Relaxed crystal structures

Fe2CoH (Immm), relaxed in r2SCAN:
{"group": "Immm", "cell": {"a": 2.717, "b": 8.299, "c": 3.269}, "sites": [["Co", "2a", 0, 0, 0], ["Fe", "4g", 0, 0.3331, 0], ["H", "2c", 0.5, 0.5, 0]]}

MnFe2NiB2 (Fmm2), relaxed in r2SCAN:
{"group": "Fmm2", "cell": {"a": 4.235, "b": 7.222, "c": 7.223}, "sites": [["Mn", "4a", 0, 0, 0], ["Fe", "8c", 0, 0.1675, 0.3387], ["Ni", "4a", 0, 0, 0.6659], ["B", "8b", 0.25, 0.25, 0.0898]]}

TaFeCoSi (F-43m), relaxed in r2SCAN:
{"group": "F-43m", "cell": {"a": 5.828}, "sites": [["Si", "4a", 0, 0, 0], ["Ta", "4b", 0.5, 0.5, 0.5], ["Fe", "4c", 0.25, 0.25, 0.25], ["Co", "4d", 0.75, 0.75, 0.75]]}
